Relaxed structures from a DFT study of gaseous RuH(CO)2; name: dicarbonylhydridoruthenium

They can include metastable forms and fragments. An ion may have rearranged or come apart. Learned potentials proposed many of the starting structures.

The neutral form of RuH(CO)2 (2 C, 1 H, 2 O and 1 Ru atoms, doublet), relaxed in ωB97X-D3(BJ):
6
pbc="F F F"
Ru -0.131 0.557 0.008
H 0.225 -0.961 -0.019
C -1.883 -0.171 0.374
O -2.847 -0.74 0.581
C 1.761 0.695 -0.365
O 2.876 0.62 -0.579

The cation of RuH(CO)2 (2 C, 1 H, 2 O and 1 Ru atoms, charge +1, singlet), relaxed in ωB97X-D3(BJ):
6
pbc="F F F"
Ru -0.333 0.421 -1.1
H -0.004 -1.069 -1.189
C -1.241 -0.052 0.444
O -1.778 -0.367 1.382
C 1.21 0.519 -0.08
O 2.147 0.548 0.542

The anion of RuH(CO)2 (2 C, 1 H, 2 O and 1 Ru atoms, charge -1, singlet), relaxed in ωB97X-D3(BJ):
6
pbc="F F F"
Ru -0.626 -0.669 0.139
H -0.609 -2.437 0.135
C -0.903 1.147 0.201
O -1.093 2.298 0.242
C 1.058 -0.294 -0.235
O 2.173 -0.046 -0.483
